Relaxed structures: I41/amd Sn(100) on P-3m1 Sb2Te(0001)

6 cells of Sn(100) on 7 of Sb2Te(0001), with [013] along [5-4-10]; the film is strained by +3.5% and −2.2% in the plane and +0.4% along its normal. The learned potential PET-MAD placed the film on the substrate, for up to three pairs of terminations. DFT then relaxed up to 6 Å on each side of the interface, with the rest of the substrate held and the rest of the film rigid, and the same atoms of each slab alone.

The strained slab of I41/amd Sn(100) alone (Sn48), relaxed in r2SCAN+rVV10:
48
Lattice="-2.1579 11.2126 0 -8.6315 -7.4751 0 0 0 22.4" pbc="T T F"
Sn -8.174 -3.567 6.786
Sn -5.167 -2.678 6.788
Sn -7.326 -0.191 6.788
Sn -3.858 0.171 6.787
Sn -0.853 1.055 6.788
Sn -9.483 2.306 6.788
Sn -6.016 2.662 6.786
Sn -3.009 3.551 6.789
Sn -8.174 5.155 6.787
Sn -5.168 6.038 6.788
Sn -1.7 6.401 6.787
Sn -3.859 8.891 6.786
Sn -8.166 -3.586 9.711
Sn -5.172 -2.66 9.714
Sn -7.33 -0.167 9.714
Sn -3.851 0.152 9.711
Sn -0.857 1.079 9.713
Sn -9.487 2.323 9.714
Sn -6.008 2.643 9.711
Sn -3.014 3.569 9.714
Sn -8.167 5.135 9.711
Sn -5.173 6.062 9.714
Sn -1.693 6.381 9.711
Sn -3.85 8.873 9.711
Sn -8.451 -3.243 12.662
Sn -4.892 -2.997 12.668
Sn -7.05 -0.505 12.668
Sn -4.136 0.494 12.662
Sn -0.576 0.74 12.668
Sn -9.207 1.986 12.668
Sn -6.293 2.986 12.662
Sn -2.734 3.232 12.668
Sn -8.451 5.478 12.662
Sn -4.892 5.724 12.668
Sn -1.978 6.723 12.662
Sn -4.136 9.215 12.662
Sn -8.189 -3.545 15.61
Sn -5.13 -2.709 15.62
Sn -7.288 -0.217 15.62
Sn -3.873 0.193 15.61
Sn -0.815 1.029 15.62
Sn -9.446 2.274 15.62
Sn -6.031 2.684 15.61
Sn -2.973 3.52 15.62
Sn -8.189 5.176 15.61
Sn -5.13 6.012 15.62
Sn -1.715 6.422 15.61
Sn -3.873 8.913 15.61

The interface (Sb42Sn48Te21), relaxed in r2SCAN+rVV10:
111
Lattice="-2.1579 11.2126 0 -8.6315 -7.4751 0 0 0 40.32" pbc="T T F"
Sb -8.627 -7.472 6.633
Sb -6.469 -3.735 6.633
Sb -8.627 0.003 6.633
Sb -4.311 0.003 6.633
Sb -6.469 3.74 6.633
Sb -2.154 3.74 6.633
Sb -4.311 7.478 6.633
Sb -8.626 -4.976 8.148
Sb -6.468 -1.238 8.148
Sb -2.152 -1.238 8.148
Sb -8.626 2.5 8.148
Sb -4.31 2.5 8.148
Sb -6.468 6.237 8.148
Sb -2.152 6.237 8.148
Sb -8.635 -2.494 10.45
Sb -4.319 -2.494 10.45
Sb -6.477 1.243 10.45
Sb -2.162 1.243 10.45
Sb -8.635 4.981 10.45
Sb -4.319 4.981 10.45
Sb -2.162 8.718 10.45
Sb -6.474 -3.737 11.964
Sb -8.632 0 11.964
Sb -4.316 0 11.964
Sb 0 0 11.964
Sb -6.474 3.738 11.964
Sb -2.158 3.737 11.964
Sb -4.316 7.475 11.964
Te -8.632 -4.983 14.514
Te -6.474 -1.246 14.514
Te -2.158 -1.246 14.514
Te -8.632 2.492 14.514
Te -4.316 2.492 14.514
Te -6.474 6.229 14.514
Te -2.158 6.229 14.514
Sb -8.632 -2.492 16.205
Sb -4.316 -2.492 16.205
Sb -6.474 1.246 16.205
Sb -2.158 1.246 16.205
Sb -8.632 4.983 16.205
Sb -4.316 4.983 16.205
Sb -2.158 8.721 16.205
Te -6.473 -3.739 18.16
Te -8.632 0.003 18.153
Te -4.311 -0.005 18.156
Te -6.471 3.732 18.153
Te -2.155 3.728 18.154
Te -4.315 7.469 18.151
Te -2.162 11.207 18.154
Sb -8.646 -5.007 20.115
Sb -2.158 -1.28 20.095
Sb -6.461 -1.219 20.093
Sb -8.606 2.51 20.103
Sb -4.312 2.48 20.111
Sb -6.518 6.248 20.11
Sb -2.151 6.241 20.123
Te -8.63 -2.49 21.808
Te -4.328 -2.495 21.818
Te -2.153 1.232 21.814
Te -6.474 1.251 21.821
Te -8.623 4.98 21.842
Te -4.314 4.975 21.803
Te -2.151 8.72 21.816
Sn -7.011 -4.554 24.991
Sn -9.243 -2.344 25.022
Sn -6.096 -1.226 25.014
Sn -2.756 -1.094 25.026
Sn -8.352 0.97 25.001
Sn -4.83 1.664 25.019
Sn -1.854 2.247 25.022
Sn -10.446 3.738 24.99
Sn -7.076 3.858 24.967
Sn -3.953 4.999 25.03
Sn -6.184 7.213 25.027
Sn -2.706 7.882 25.029
Sn -7.063 -4.765 27.93
Sn -6.165 -1.422 27.944
Sn -2.708 -0.911 27.948
Sn -8.291 1.187 27.935
Sn -4.897 1.469 27.946
Sn -10.473 3.563 27.928
Sn -7.028 4.072 27.917
Sn -9.203 -2.151 27.976
Sn -1.799 2.425 27.96
Sn -3.99 4.791 27.985
Sn -6.12 7.41 27.955
Sn -2.757 7.69 27.965
Sn -7.296 -4.405 30.909
Sn -9.454 -1.913 30.909
Sn -5.895 -1.667 30.916
Sn -2.981 -0.667 30.909
Sn -8.053 0.825 30.916
Sn -5.139 1.825 30.909
Sn -1.579 2.071 30.916
Sn -10.21 3.316 30.916
Sn -7.297 4.316 30.909
Sn -3.737 4.562 30.916
Sn -5.895 7.054 30.916
Sn -2.981 8.054 30.909
Sn -7.034 -4.707 33.858
Sn -9.192 -2.215 33.858
Sn -6.134 -1.379 33.868
Sn -2.718 -0.969 33.858
Sn -8.291 1.113 33.868
Sn -4.876 1.523 33.858
Sn -1.818 2.359 33.868
Sn -10.449 3.605 33.868
Sn -7.034 4.014 33.858
Sn -3.976 4.851 33.868
Sn -6.133 7.342 33.868
Sn -2.718 7.752 33.858
